Relaxed structures: P63/mmc Hf2S(10-12) on Fm-3m SrTe(100)

2 cells of Hf2S(10-12) on 4 of SrTe(100), with [1-210] along [001]; the film is strained by +2.1% and −0.8% in the plane and −0.3% along its normal. The learned potential PET-MAD placed the film on the substrate, for up to three pairs of terminations. DFT then relaxed up to 6 Å on each side of the interface, with the rest of the substrate held and the rest of the film rigid, and the same atoms of each slab alone.

The interface (40 Hf, 20 S, 24 Sr and 24 Te atoms), relaxed in r2SCAN+rVV10:
108
Lattice="4.723 4.723 0 -9.446 9.446 0 0 0 44.8" pbc="T T F"
Te 0.004 0.004 7.045
Te -4.719 4.727 7.045
Te 0.004 4.727 7.045
Te -4.719 9.45 7.045
Sr -2.355 2.364 7.171
Sr -7.078 7.087 7.171
Sr -2.355 7.087 7.171
Sr -7.078 11.81 7.171
Te -2.358 2.366 10.43
Te 2.365 2.366 10.43
Sr -4.716 4.728 10.387
Sr 0.007 4.728 10.387
Te -7.081 7.089 10.43
Te -2.358 7.089 10.43
Sr -9.439 9.45 10.387
Sr -4.716 9.45 10.387
Te 0 0 13.737
Sr -2.361 2.361 13.737
Sr 2.361 2.361 13.737
Te -4.723 4.723 13.737
Te 0 4.723 13.737
Sr -7.085 7.085 13.737
Sr -2.361 7.085 13.737
Te -4.723 9.446 13.737
Sr 0 0 17.076
Te -2.362 2.362 17.076
Te 2.361 2.361 17.076
Sr -4.723 4.723 17.076
Sr 0 4.723 17.076
Te -7.085 7.085 17.076
Te -2.361 7.085 17.076
Sr -4.723 9.446 17.076
Te -0.02 0.019 20.348
Sr -2.404 2.404 20.38
Te 0.025 4.698 20.396
Te -4.78 4.78 20.399
Sr -2.339 7.061 20.397
Sr -7.049 11.772 20.361
Sr -7.133 7.132 20.468
Te -4.687 9.409 20.528
Sr 4.421 5.023 23.549
Te 2.216 7.228 23.629
Te -6.925 11.646 23.617
Te -2.217 6.939 23.725
Sr -0.088 9.532 23.664
Sr 0.056 4.665 23.782
Sr -4.481 9.203 24.115
Te -2.699 12.143 24.247
Hf -7.34 9.914 26.088
Hf -5.193 12.061 26.088
S 0.228 2.174 26.55
S 2.547 4.493 26.55
S -0.775 10.219 26.622
Hf -2.94 5.381 26.671
Hf 2.309 7.135 26.707
Hf -0.661 7.66 26.671
S -3.248 7.969 26.808
Hf -0.011 4.732 27.087
Hf -2.528 11.972 27.511
Hf -4.987 9.707 27.75
Hf 2.18 2.541 28.33
Hf 4.606 4.837 28.264
Hf -2.744 7.464 29.247
Hf -0.378 9.822 29.213
S 2.874 6.57 29.286
S -5.407 7.71 29.351
S -2.99 10.127 29.351
S 0.504 4.217 29.454
Hf -2.129 4.459 29.451
Hf 0.261 6.85 29.451
Hf -7.158 9.512 30.199
Hf -4.791 11.879 30.199
Hf 0.149 2.18 31
Hf 2.54 4.571 31
S -1.604 3.963 31.93
S 0.758 6.325 31.93
Hf -4.882 7.24 31.85
Hf -2.52 9.601 31.85
S -5.151 9.873 31.943
S -2.79 12.234 31.943
Hf -1.87 6.591 32.018
Hf 0.492 8.953 32.018
Hf -6.907 11.627 32.889
Hf -4.546 13.989 32.889
Hf 0.395 4.327 33.646
Hf 2.756 6.689 33.646
Hf -4.633 9.353 34.423
Hf -2.271 11.714 34.423
S -1.383 6.101 34.515
S 0.979 8.463 34.515
S -7.253 9.611 34.524
S -4.892 11.972 34.524
Hf -3.988 6.348 34.629
Hf -1.626 8.709 34.629
Hf 0.471 1.886 35.52
Hf 2.833 4.248 35.52
Hf -1.784 4.141 36.203
Hf 0.578 6.502 36.203
Hf -6.692 9.05 36.959
Hf -4.331 11.411 36.959
Hf -3.703 8.421 37.109
Hf -1.341 10.782 37.109
S -3.532 5.888 37.196
S -1.17 8.25 37.196
S -6.963 11.681 37.262
S -4.602 14.043 37.262
Hf 0.716 4.005 37.781
Hf 3.078 6.366 37.781

The strained slab of P63/mmc Hf2S(10-12) alone (40 Hf and 20 S atoms), relaxed in r2SCAN+rVV10:
60
Lattice="4.723 4.723 0 -9.446 9.446 0 0 0 25.6" pbc="T T F"
Hf -7.462 9.81 6.907
Hf -5.092 12.179 6.906
S 0.211 2.144 7.429
S 2.573 4.505 7.43
S -3.236 7.954 7.532
S -0.874 10.314 7.531
Hf -3.047 5.403 7.601
Hf -0.685 7.764 7.602
Hf -0.054 4.771 7.778
Hf 2.308 7.132 7.778
Hf -5.006 9.723 8.511
Hf -2.641 12.08 8.511
Hf 2.203 2.514 9.196
Hf 4.564 4.876 9.197
Hf -2.768 7.485 10.092
Hf -0.406 9.846 10.092
S 0.483 4.234 10.214
S 2.844 6.596 10.214
S -5.394 7.75 10.215
S -3.033 10.111 10.215
Hf -2.136 4.491 10.327
Hf 0.226 6.853 10.327
Hf -7.169 9.525 11.083
Hf -4.808 11.886 11.084
Hf 0.15 2.205 11.855
Hf 2.512 4.566 11.855
Hf -4.891 7.245 12.714
Hf -2.53 9.607 12.714
S -1.613 3.969 12.794
S 0.748 6.33 12.794
S -5.161 9.878 12.806
S -2.799 12.24 12.806
Hf -1.879 6.597 12.881
Hf 0.482 8.958 12.881
Hf -6.917 11.633 13.753
Hf -4.555 13.994 13.753
Hf 0.385 4.333 14.509
Hf 2.747 6.694 14.509
Hf -4.643 9.359 15.287
Hf -2.281 11.72 15.287
S -1.392 6.107 15.379
S 0.969 8.468 15.379
S -7.263 9.616 15.387
S -4.901 11.978 15.387
Hf -3.997 6.353 15.492
Hf -1.636 8.715 15.492
Hf 0.462 1.892 16.384
Hf 2.823 4.253 16.384
Hf -1.793 4.146 17.067
Hf 0.568 6.508 17.067
Hf -6.702 9.055 17.823
Hf -4.341 11.417 17.823
Hf -3.712 8.426 17.973
Hf -1.351 10.788 17.973
S -3.541 5.894 18.059
S -1.18 8.255 18.059
S -6.973 11.687 18.125
S -4.612 14.048 18.125
Hf 0.707 4.011 18.645
Hf 3.068 6.372 18.645

The interface (40 Hf, 20 S, 24 Sr and 24 Te atoms), relaxed in r2SCAN+rVV10:
108
Lattice="4.723 4.723 0 -9.446 9.446 0 0 0 44.8" pbc="T T F"
Te 0.004 0.004 7.033
Te -4.719 4.727 7.033
Te 0.004 4.727 7.033
Te -4.719 9.45 7.033
Sr -2.355 2.364 7.159
Sr -7.078 7.087 7.159
Sr -2.355 7.087 7.159
Sr -7.078 11.81 7.159
Te -2.358 2.366 10.418
Te 2.365 2.366 10.418
Sr -4.716 4.728 10.375
Sr 0.007 4.728 10.375
Te -7.081 7.089 10.418
Te -2.358 7.089 10.418
Sr -9.439 9.45 10.375
Sr -4.716 9.45 10.375
Te 0 0 13.725
Sr -2.361 2.361 13.725
Sr 2.361 2.361 13.725
Te -4.723 4.723 13.725
Te 0 4.723 13.725
Sr -7.085 7.085 13.725
Sr -2.361 7.085 13.725
Te -4.723 9.446 13.725
Sr 0 0 17.064
Te -2.362 2.362 17.064
Te 2.361 2.361 17.064
Sr -4.723 4.723 17.064
Sr 0 4.723 17.064
Te -7.085 7.085 17.064
Te -2.361 7.085 17.064
Sr -4.723 9.446 17.064
Te 4.706 4.735 20.239
Te -4.713 9.43 20.291
Sr 2.343 2.373 20.408
Sr -2.328 7.047 20.397
Sr -2.371 11.811 20.351
Sr 2.331 7.11 20.495
Te -0.007 4.725 20.572
Te -0.019 9.461 20.552
Sr 4.665 4.766 23.371
Sr -4.517 9.226 23.456
Te -2.513 11.945 23.644
Te 2.444 6.993 23.894
Te -7.011 11.72 24
Sr -0.09 9.525 24.067
Sr -0.132 4.845 24.231
Te -2.471 7.182 24.671
Hf -6.882 9.312 25.862
Hf -4.603 11.588 25.862
Hf 0.477 1.984 26.442
Hf 2.724 4.229 26.442
S -1.325 3.718 27.153
S 0.989 6.031 27.152
Hf -4.612 6.956 27.157
Hf -2.249 9.319 27.156
S -2.503 11.933 27.319
Hf -1.644 6.349 27.45
S -4.877 9.584 27.356
Hf 0.741 8.69 27.481
Hf -4.279 13.709 28.248
Hf -6.618 11.324 28.361
Hf 0.628 4.078 28.898
Hf 2.976 6.454 28.89
Hf -4.385 9.091 29.835
Hf -2.01 11.439 29.819
S -1.102 5.808 29.903
S 1.262 8.167 29.906
S -7.026 9.337 29.945
S -4.631 11.732 29.945
Hf -3.727 6.071 29.981
Hf -1.365 8.434 29.981
Hf 0.659 1.684 30.829
Hf 3.022 4.048 30.829
Hf -1.464 3.808 31.553
Hf 0.898 6.17 31.553
Hf -6.501 8.845 32.422
Hf -4.139 11.206 32.422
S -3.223 5.568 32.503
S -0.861 7.93 32.503
S -6.77 11.478 32.515
S -4.409 13.839 32.515
Hf -3.489 8.196 32.59
Hf -1.127 10.558 32.59
Hf 0.914 3.792 33.475
Hf 3.275 6.154 33.475
Hf -1.214 5.921 34.23
Hf 1.147 8.283 34.23
Hf -6.244 10.951 35
Hf -3.883 13.312 35
S 0.56 1.784 35.093
S 2.922 4.145 35.093
S -2.99 7.702 35.078
S -0.629 10.063 35.078
Hf -5.58 7.93 35.196
Hf -3.219 10.291 35.196
Hf -1.174 3.515 36.179
Hf 1.187 5.877 36.179
Hf -3.413 5.765 36.681
Hf -1.051 8.127 36.681
Hf 1.115 1.228 37.537
Hf 3.476 3.59 37.537
S 0.875 3.831 37.743
S 3.236 6.192 37.743
Hf -5.319 10.026 37.672
Hf -2.957 12.388 37.672
S -5.123 7.47 37.77
S -2.762 9.831 37.77

The strained slab of P63/mmc Hf2S(10-12) alone (40 Hf and 20 S atoms), relaxed in r2SCAN+rVV10:
60
Lattice="4.723 4.723 0 -9.446 9.446 0 0 0 25.6" pbc="T T F"
Hf -6.963 9.242 6.812
Hf -4.542 11.661 6.812
Hf 0.377 1.796 7.519
Hf 2.903 4.321 7.519
S -1.357 3.703 8.09
S 0.995 6.055 8.091
Hf -4.678 7.015 8.243
Hf -2.316 9.377 8.243
S -4.932 9.631 8.344
Hf -1.65 6.348 8.449
Hf 0.716 8.705 8.443
S -2.555 11.977 8.375
Hf -6.658 11.357 9.314
Hf -4.252 13.673 9.389
Hf 2.975 6.447 9.844
Hf 0.606 4.093 9.86
Hf -4.394 9.093 10.813
Hf -2.037 11.459 10.829
S -1.111 5.809 10.887
S 1.251 8.17 10.883
Hf -3.733 6.067 10.993
Hf -1.369 8.431 10.993
S -7.004 9.367 10.97
S -4.668 11.702 10.97
Hf 0.647 1.688 11.827
Hf 3.011 4.052 11.827
Hf -1.471 3.807 12.553
Hf 0.891 6.169 12.553
Hf -6.508 8.844 13.422
Hf -4.146 11.205 13.422
S -3.23 5.567 13.503
S -0.868 7.929 13.503
S -6.777 11.477 13.515
S -4.416 13.838 13.515
Hf -3.496 8.195 13.59
Hf -1.134 10.557 13.59
Hf 0.907 3.791 14.475
Hf 3.268 6.153 14.475
Hf -1.221 5.92 15.23
Hf 1.14 8.281 15.23
Hf -6.251 10.95 16
Hf -3.89 13.311 16
S 0.553 1.783 16.093
S 2.915 4.144 16.093
S -2.997 7.701 16.078
S -0.636 10.062 16.078
Hf -5.587 7.929 16.196
Hf -3.226 10.29 16.196
Hf -1.181 3.514 17.179
Hf 1.18 5.876 17.179
Hf -3.42 5.764 17.681
Hf -1.058 8.126 17.681
Hf 1.108 1.227 18.537
Hf 3.469 3.589 18.537
S 0.868 3.83 18.743
S 3.229 6.191 18.743
Hf -5.326 10.025 18.672
Hf -2.964 12.387 18.672
S -5.13 7.469 18.77
S -2.768 9.83 18.77

The interface (40 Hf, 20 S, 24 Sr and 24 Te atoms), relaxed in r2SCAN+rVV10:
108
Lattice="4.723 4.723 0 -9.446 9.446 0 0 0 44.8" pbc="T T F"
Te 0.004 0.004 6.649
Te -4.719 4.727 6.649
Te 0.004 4.727 6.649
Te -4.719 9.45 6.649
Sr -2.355 2.364 6.775
Sr -7.078 7.087 6.775
Sr -2.355 7.087 6.775
Sr -7.078 11.81 6.775
Te -2.358 2.366 10.033
Te 2.365 2.366 10.033
Sr -4.716 4.728 9.991
Sr 0.007 4.728 9.991
Te -7.081 7.089 10.033
Te -2.358 7.089 10.033
Sr -9.439 9.45 9.991
Sr -4.716 9.45 9.991
Te 0 0 13.341
Sr -2.361 2.361 13.341
Sr 2.361 2.361 13.341
Te -4.723 4.723 13.341
Te 0 4.723 13.341
Sr -7.085 7.085 13.341
Sr -2.361 7.085 13.341
Te -4.723 9.446 13.341
Sr 0 0 16.68
Te -2.362 2.362 16.68
Te 2.361 2.361 16.68
Sr -4.723 4.723 16.68
Sr 0 4.723 16.68
Te -7.085 7.085 16.68
Te -2.361 7.085 16.68
Sr -4.723 9.446 16.68
Te -0.004 4.724 19.936
Sr -7.058 11.778 19.927
Te 4.695 4.747 20.024
Sr -2.37 7.089 20.004
Sr 2.326 7.116 20.009
Sr -2.392 11.834 19.962
Te -4.701 9.421 20.116
Te -0.038 9.48 20.083
Te -7.012 11.729 23.041
Sr 0.066 4.649 23.186
Te -2.3 7.015 23.211
Sr 4.665 4.774 23.437
Sr -0.276 9.715 23.53
Sr -4.74 9.455 23.791
Te 2.209 7.228 23.967
Te -2.571 12.009 24.622
Hf -1.482 6.196 26.147
S 1.74 2.973 26.318
S 4.16 5.276 26.276
S -4.044 6.355 26.279
S -1.641 8.758 26.279
Hf -0.807 3.213 26.435
Hf 1.501 5.52 26.436
Hf 0.909 8.528 26.452
Hf -5.757 8.187 27.215
Hf -3.474 10.471 27.215
Hf -8.009 10.393 27.901
Hf -5.68 12.723 27.9
Hf -3.601 5.956 28.807
Hf -1.243 8.314 28.807
S -0.311 2.671 28.917
S 2.042 5.023 28.917
S -3.864 8.578 28.891
S -1.509 10.945 28.863
Hf -0.595 5.308 28.988
Hf 1.793 7.643 29.055
Hf -5.616 10.329 29.815
Hf -3.246 12.682 29.773
Hf 4.057 5.379 30.543
Hf 1.688 3.025 30.56
Hf -3.349 8.06 31.415
Hf -0.988 10.422 31.415
S -0.071 4.784 31.495
S 2.291 7.145 31.495
S -5.98 8.332 31.507
S -3.618 10.694 31.507
Hf -2.698 5.05 31.582
Hf -0.337 7.412 31.582
Hf -7.736 10.086 32.454
Hf -5.374 12.448 32.454
Hf -0.421 2.773 33.194
Hf 1.94 5.135 33.194
Hf -5.47 7.82 34.005
Hf -3.109 10.182 34.005
S -2.211 4.561 34.057
S 0.15 6.923 34.057
S -5.73 10.442 34.1
S -3.369 12.804 34.1
Hf -2.456 7.172 34.197
Hf -0.094 9.534 34.197
Hf 2.003 2.708 35.108
Hf 4.364 5.069 35.108
Hf -0.224 4.936 35.705
Hf 2.138 7.298 35.705
Hf -5.179 9.892 36.547
Hf -2.818 12.253 36.547
Hf -4.556 6.912 36.679
Hf -2.194 9.274 36.679
S -1.942 6.663 36.752
S 0.42 9.025 36.752
S -7.808 10.159 36.864
S -5.446 12.521 36.864
Hf -0.164 2.51 37.399
Hf 2.197 4.871 37.399
Hf -2.151 4.514 38.178
Hf 0.211 6.875 38.178

The strained slab of P63/mmc Hf2S(10-12) alone (40 Hf and 20 S atoms), relaxed in r2SCAN+rVV10:
60
Lattice="4.723 4.723 0 -9.446 9.446 0 0 0 25.6" pbc="T T F"
S 1.704 3.005 6.769
S 4.065 5.367 6.769
S -4.107 6.455 6.792
S -1.746 8.817 6.792
Hf -1.543 6.252 6.923
Hf 0.819 8.613 6.923
Hf -0.885 3.232 7.057
Hf 1.477 5.593 7.057
Hf -5.788 8.136 7.901
Hf -3.428 10.498 7.902
Hf -8.051 10.399 8.406
Hf -5.69 12.761 8.406
Hf -3.636 5.983 9.374
Hf -1.274 8.345 9.374
S -0.332 2.679 9.497
S 2.03 5.04 9.497
S -3.893 8.602 9.518
S -1.531 10.963 9.517
Hf -0.611 5.319 9.614
Hf 1.751 7.681 9.614
Hf -5.652 10.362 10.386
Hf -3.291 12.723 10.386
Hf 1.668 3.04 11.133
Hf 4.03 5.402 11.133
Hf -3.369 8.077 12.002
Hf -1.008 10.438 12.002
S -0.091 4.8 12.082
S 2.27 7.162 12.082
S -6 8.348 12.095
S -3.639 10.71 12.095
Hf -2.719 5.066 12.17
Hf -0.357 7.428 12.17
Hf -7.756 10.102 13.041
Hf -5.395 12.464 13.041
Hf -0.442 2.79 13.782
Hf 1.92 5.151 13.782
S -2.232 4.578 14.645
S 0.13 6.939 14.645
Hf -5.491 7.836 14.593
Hf -3.129 10.198 14.593
S -5.751 10.458 14.688
S -3.389 12.82 14.688
Hf -2.476 7.188 14.785
Hf -0.115 9.55 14.785
Hf 1.983 2.724 15.696
Hf 4.344 5.086 15.696
Hf -0.244 4.952 16.293
Hf 2.117 7.314 16.293
Hf -5.199 9.908 17.135
Hf -2.838 12.269 17.135
S -1.962 6.679 17.34
Hf -4.576 6.928 17.267
S 0.399 9.041 17.34
Hf -2.215 9.29 17.267
S -7.828 10.175 17.452
S -5.467 12.537 17.452
Hf -0.185 2.526 17.987
Hf 2.177 4.888 17.987
Hf -2.171 4.53 18.766
Hf 0.19 6.891 18.766
